Relaxed crystal structures

NaH (Fm-3m), relaxed in r2SCAN+rVV10:
{"group": "Fm-3m", "cell": {"a": 4.758}, "sites": [["Na", "4a", 0, 0, 0], ["H", "4b", 0.5, 0.5, 0.5]]}
